Relaxed structures from a DFT study of a free-standing (111) film of 5 cation layers cut from polar orthorhombic (Pca21) ZrO2; polar axis c, at -3% biaxial strain, with 1 × (OH⁻ added on the positive face and H⁺ added on the negative face) per 43 Å² cell

They can include metastable forms, forms that only their symmetry keeps from distorting, and reference structures, such as a clean host or a free molecule. Many lattices were held, and may come from another functional. Learned potentials proposed many of the starting structures, and made any amorphous part.

A film (2 H, 41 O and 20 Zr atoms), relaxed in r2SCAN+rVV10:
63
Lattice="6.9597 0 0 3.4645 6.1864 0 0 0 30.4" pbc="T T F"
H 2.056 3.25 7.018
O 2.019 2.561 7.689
O 5.002 3.545 8.118
O 7.444 4.665 8.19
O 7.024 0.561 8.277
Zr 6.985 2.743 8.823
Zr 5.159 5.455 9.038
Zr 8.718 5.936 9.132
O 3.211 0.624 9.204
Zr 3.506 2.615 9.25
O 3.261 4.6 9.719
O 5.412 1.705 9.929
O 8.359 2.706 10.245
O 6.006 4.275 10.471
O 0.952 0.164 11.058
O 8.469 5.629 11.165
O 3.589 2.615 11.444
Zr 3.417 4.727 11.934
Zr 5.116 1.347 12.137
Zr 1.737 1.702 12.092
Zr 6.946 4.506 12.256
O 6.733 2.464 12.447
O 3.285 0.346 12.774
O 8.839 3.71 12.977
O 4.98 4.517 13.16
O 6.209 0.023 13.376
O 4.467 2.076 14.125
O 1.531 1.413 14.217
O 7.048 4.577 14.532
Zr 3.379 0.486 14.974
Zr 5.22 3.663 15.132
Zr 8.576 3.302 15.158
Zr 6.943 0.289 15.278
O 3.26 4.415 15.378
O 6.744 2.305 15.832
O 5.303 5.681 16.01
O 4.993 0.247 16.162
O 2.75 2 16.402
O 7.988 4.002 17.175
O 5.009 3.417 17.274
O 7.032 0.352 17.581
Zr 6.838 2.459 18.003
Zr 8.68 5.613 18.176
Zr 3.445 2.282 18.291
Zr 5.058 5.289 18.263
O 3.262 0.198 18.391
O 3.233 4.266 18.903
O 5.289 1.475 19.034
O 1.505 2.139 19.168
O 6.276 3.973 19.459
O 8.466 5.422 20.318
O 4.479 5.951 20.255
O 3.538 2.355 20.598
Zr 1.696 1.478 21.141
Zr 5.005 1.049 21.182
Zr 3.338 4.395 21.167
Zr 6.793 4.287 21.391
O 6.683 2.099 21.464
O 3.193 0.219 21.985
O 8.624 3.445 22.004
O 4.978 4.051 22.221
O 9.607 5.938 22.551
H 10.037 6.146 23.382

A film (2 H, 41 O and 20 Zr atoms), relaxed in r2SCAN+rVV10:
63
Lattice="6.9597 0 0 3.4645 6.1864 0 0 0 30.4" pbc="T T F"
H 2.047 3.252 7.016
O 2.009 2.563 7.687
O 4.992 3.549 8.117
O 7.436 4.668 8.187
O 7.015 0.564 8.276
Zr 6.976 2.747 8.821
Zr 5.15 5.458 9.037
Zr 8.709 5.939 9.131
O 3.203 0.627 9.202
Zr 3.496 2.617 9.249
O 3.252 4.603 9.719
O 5.403 1.708 9.927
O 8.35 2.708 10.243
O 5.999 4.278 10.469
O 0.946 0.167 11.056
O 8.461 5.633 11.164
O 3.58 2.617 11.443
Zr 3.409 4.73 11.933
Zr 5.108 1.351 12.134
Zr 1.729 1.705 12.091
Zr 6.938 4.509 12.255
O 6.726 2.467 12.445
O 3.277 0.349 12.773
O 8.831 3.714 12.976
O 4.973 4.519 13.158
O 6.204 0.027 13.373
O 4.463 2.078 14.123
O 1.523 1.418 14.216
O 7.04 4.579 14.534
Zr 3.371 0.489 14.972
Zr 5.212 3.666 15.132
Zr 8.57 3.305 15.158
Zr 6.933 0.294 15.276
O 3.253 4.42 15.374
O 6.738 2.309 15.838
O 5.294 5.687 16.009
O 4.987 0.247 16.156
O 2.748 2.004 16.398
O 7.997 3.997 17.18
O 4.999 3.424 17.272
O 7.022 0.356 17.588
Zr 6.832 2.465 18.011
Zr 8.669 5.62 18.173
Zr 3.428 2.288 18.292
Zr 5.052 5.294 18.256
O 3.253 0.204 18.374
O 3.235 4.274 18.916
O 5.269 1.488 19.03
O 1.497 2.138 19.183
O 6.274 3.987 19.442
O 8.456 5.435 20.3
O 4.499 5.951 20.282
O 3.516 2.349 20.609
Zr 5.003 1.059 21.181
Zr 1.691 1.478 21.176
Zr 3.336 4.403 21.158
O 6.694 2.109 21.401
Zr 6.781 4.291 21.378
O 3.219 0.212 22.014
O 8.621 3.485 22.042
O 4.979 4.002 22.198
O 9.7 6.007 22.556
H 9.387 5.632 23.384
